Relaxed surfaces of Rh2LaCa2O7 (Cmc21)

Miller indices refer to the conventional cell with roughly a = 19.9 Å, b = 5.4 Å, c = 5.5 Å. A slab's termination, or an adsorbate's site, needn't be the most stable one. Unless it was free, the lattice is the bulk crystal's, which may come from another functional.

A (100) slab with H added as an adsorbate (4 Ca, 1 H, 2 La, 14 O and 4 Rh atoms, net moment 0.7 μB), relaxed in RPBE with the first 14 atoms held:
25
Lattice="5.5021 0 0 0 5.7529 0 0 0 23.6999" pbc="T T F"
O 1.779 0.204 6.576
O 3.724 3.081 6.576
Ca 1.52 2.484 6.851
Ca 3.982 5.36 6.851
O 5.13 1.105 8.189
O 0.372 3.982 8.189
Rh 1.341 0.022 8.524
Rh 4.161 2.898 8.524
O 2.432 1.756 8.953
O 3.07 4.633 8.953
La 4.053 0.386 10.6
O 4.636 2.738 10.6
La 1.449 3.263 10.6
O 0.866 5.614 10.6
O 2.46 1.739 12.206
O 3.098 4.618 12.217
Rh 4.18 2.873 12.635
Rh 1.386 5.748 12.679
O 0.351 4.011 13.132
O 5.225 1.173 13.188
Ca 1.512 2.395 14.246
Ca 4.067 5.314 14.251
O 1.912 0.181 14.656
O 3.731 3.038 14.766
H 4.26 2.332 15.168

A (100) slab with OH added as an adsorbate (4 Ca, 1 H, 2 La, 15 O and 4 Rh atoms, net moment 2.9 μB), relaxed in RPBE with the first 14 atoms held:
26
Lattice="5.5021 0 0 0 5.7529 0 0 0 23.6999" pbc="T T F"
O 1.779 0.204 6.576
O 3.724 3.081 6.576
Ca 1.52 2.484 6.851
Ca 3.982 5.36 6.851
O 5.13 1.105 8.189
O 0.372 3.982 8.189
Rh 1.341 0.022 8.524
Rh 4.161 2.898 8.524
O 2.432 1.756 8.953
O 3.07 4.633 8.953
La 4.053 0.386 10.6
O 4.636 2.738 10.6
La 1.449 3.263 10.6
O 0.866 5.614 10.6
O 3.031 4.582 12.124
O 2.474 1.72 12.164
Rh 1.403 0.007 12.655
Rh 4.122 2.92 12.694
O 5.173 1.134 12.969
O 0.343 4.012 13.118
O 1.987 0.142 14.472
O 3.573 3.157 14.504
Ca 1.263 2.34 14.601
Ca 4.266 5.499 14.617
O 5.307 1.233 16.072
H 4.757 1.721 16.702

A (100) slab (4 Ca, 2 La, 14 O and 4 Rh atoms, net moment 1.5 μB), relaxed in RPBE with the first 14 atoms held:
24
Lattice="5.5021 0 0 0 5.7529 0 0 0 23.6999" pbc="T T F"
O 1.779 0.204 6.576
O 3.724 3.081 6.576
Ca 1.52 2.484 6.851
Ca 3.982 5.36 6.851
O 5.13 1.105 8.189
O 0.372 3.982 8.189
Rh 1.341 0.022 8.524
Rh 4.161 2.898 8.524
O 2.432 1.756 8.953
O 3.07 4.633 8.953
La 4.053 0.386 10.6
O 4.636 2.738 10.6
La 1.449 3.263 10.6
O 0.866 5.614 10.6
O 2.433 1.757 12.248
O 3.072 4.634 12.247
Rh 1.343 0.022 12.676
Rh 4.161 2.899 12.676
O 5.131 1.106 13.012
O 0.373 3.982 13.011
Ca 1.521 2.484 14.348
Ca 3.981 5.362 14.349
O 1.781 0.205 14.624
O 3.723 3.082 14.623
